Relaxed structures: F-43m ZnS(110) on Fm-3m Mg2Ge(110)

4 cells of ZnS(110) on 3 of Mg2Ge(110), with [1-10] along [1-1-2]; the film is strained by +2.3% and +2.3% in the plane and −1.5% along its normal. The learned potential PET-MAD placed the film on the substrate, for up to three pairs of terminations. DFT then relaxed up to 6 Å on each side of the interface, with the rest of the substrate held and the rest of the film rigid, and the same atoms of each slab alone.

The strained slab of F-43m ZnS(110) alone (40 S and 40 Zn atoms), relaxed in r2SCAN+rVV10:
80
Lattice="4.4848 6.3425 0 -8.9696 6.3425 0 0 0 30.24" pbc="T T F"
S -0.716 3.631 6.617
S -5.201 6.803 6.618
S 1.526 6.803 6.619
S -2.958 9.974 6.618
Zn -2.676 2.639 7.157
Zn -7.16 5.809 7.159
Zn -0.435 5.811 7.158
Zn -4.92 8.981 7.156
Zn 0.377 2.862 8.504
Zn -4.108 6.033 8.504
Zn 2.62 6.033 8.505
Zn -1.865 9.205 8.504
S 0.35 0.502 8.586
S -4.135 3.673 8.585
S 2.591 3.674 8.584
S -1.894 6.845 8.585
S -0.76 3.666 10.432
S -5.246 6.837 10.433
S 1.481 6.836 10.433
S -3.003 10.007 10.433
Zn -2.981 2.858 10.47
Zn -7.466 6.028 10.47
Zn -0.739 6.029 10.469
Zn -5.224 9.201 10.469
S 0.344 0.504 12.315
Zn 0.371 2.864 12.316
S -4.141 3.675 12.315
S 2.587 3.675 12.315
Zn -4.114 6.035 12.316
Zn 2.613 6.035 12.316
S -1.898 6.846 12.315
Zn -1.872 9.206 12.316
Zn -2.993 2.864 14.187
S -0.777 3.675 14.186
Zn -7.478 6.035 14.187
Zn -0.751 6.035 14.187
S -5.262 6.846 14.186
S 1.465 6.846 14.186
Zn -5.235 9.206 14.187
S -3.019 10.017 14.186
S 0.344 0.504 16.056
Zn 0.371 2.864 16.057
S -4.141 3.675 16.056
S 2.587 3.675 16.056
Zn -4.114 6.035 16.057
Zn 2.613 6.035 16.057
S -1.898 6.846 16.056
Zn -1.872 9.206 16.057
Zn -2.993 2.864 17.928
S -0.777 3.675 17.927
Zn -7.478 6.035 17.928
Zn -0.751 6.035 17.928
S -5.262 6.846 17.927
S 1.465 6.846 17.927
Zn -5.235 9.206 17.928
S -3.019 10.017 17.927
Zn 0.378 2.861 19.773
S -4.128 3.668 19.811
Zn -4.107 6.033 19.773
Zn 2.62 6.033 19.773
S -8.612 6.84 19.811
S -1.885 6.84 19.811
Zn -1.865 9.204 19.773
S -6.37 10.011 19.811
Zn -2.987 2.864 21.737
S -0.773 3.676 21.662
Zn -7.472 6.035 21.737
Zn -0.745 6.035 21.737
S -5.258 6.847 21.662
S 1.469 6.847 21.662
Zn -5.23 9.206 21.737
S -3.016 10.018 21.662
Zn 0.685 2.64 23.084
Zn -3.8 5.811 23.084
Zn 2.927 5.811 23.084
Zn -1.558 8.982 23.084
S -4.08 3.632 23.623
S -8.565 6.803 23.623
S -1.838 6.803 23.623
S -6.322 9.974 23.623
